Relaxed crystal structures

FeIr2Zn (Fm-3m), relaxed in r2SCAN:
{"group": "Fm-3m", "cell": {"a": 5.993}, "sites": [["Fe", "4a", 0, 0, 0], ["Zn", "4b", 0.5, 0.5, 0.5], ["Ir", "8c", 0.25, 0.25, 0.25]]}

ScFeIr2 (Fm-3m), relaxed in r2SCAN:
{"group": "Fm-3m", "cell": {"a": 6.219}, "sites": [["Fe", "4a", 0, 0, 0], ["Sc", "4b", 0.5, 0.5, 0.5], ["Ir", "8c", 0.25, 0.25, 0.25]]}

Fe2Ir4ZnAl (P4/mmm), relaxed in r2SCAN:
{"group": "P4/mmm", "cell": {"a": 4.241, "c": 6.006}, "sites": [["Zn", "1a", 0, 0, 0], ["Al", "1d", 0.5, 0.5, 0.5], ["Fe", "1c", 0.5, 0.5, 0], ["Fe", "1b", 0, 0, 0.5], ["Ir", "4i", 0, 0.5, 0.2526]]}

ScFe2Ir4Zn (P4/mmm), relaxed in r2SCAN:
{"group": "P4/mmm", "cell": {"a": 4.319, "c": 6.11}, "sites": [["Zn", "1a", 0, 0, 0], ["Sc", "1d", 0.5, 0.5, 0.5], ["Fe", "1c", 0.5, 0.5, 0], ["Fe", "1b", 0, 0, 0.5], ["Ir", "4i", 0, 0.5, 0.2425]]}

MnFeIr4Al2 (P4/mmm), relaxed in r2SCAN:
{"group": "P4/mmm", "cell": {"a": 4.257, "c": 6.02}, "sites": [["Al", "1a", 0, 0, 0], ["Al", "1d", 0.5, 0.5, 0.5], ["Mn", "1c", 0.5, 0.5, 0], ["Fe", "1b", 0, 0, 0.5], ["Ir", "4i", 0, 0.5, 0.254]]}

MgFe2Ir4Al (P4/mmm), relaxed in r2SCAN:
{"group": "P4/mmm", "cell": {"a": 4.263, "c": 6.046}, "sites": [["Mg", "1a", 0, 0, 0], ["Al", "1d", 0.5, 0.5, 0.5], ["Fe", "1c", 0.5, 0.5, 0], ["Fe", "1b", 0, 0, 0.5], ["Ir", "4i", 0, 0.5, 0.2555]]}

MgFe2Ir4Al (I41/amd), relaxed in r2SCAN:
{"group": "I4_1/amd", "origin": 1, "cell": {"a": 6.041, "c": 12.052}, "sites": [["Mg", "4a", 0, 0, 0], ["Al", "4b", 0, 0, 0.5], ["Fe", "8e", 0, 0, 0.2472], ["Ir", "16f", 0.2573, 0.25, 0.125]]}

MgFe2Ir4Al (P4mm), relaxed in r2SCAN:
{"group": "P4mm", "cell": {"a": 3.003, "c": 12.163}, "sites": [["Fe", "1a", 0, 0, 0], ["Fe", "1a", 0, 0, 0.246], ["Mg", "1a", 0, 0, 0.4985], ["Al", "1a", 0, 0, 0.7495], ["Ir", "1b", 0.5, 0.5, 0.1202], ["Ir", "1b", 0.5, 0.5, 0.3641], ["Ir", "1b", 0.5, 0.5, 0.6338], ["Ir", "1b", 0.5, 0.5, 0.8742]]}
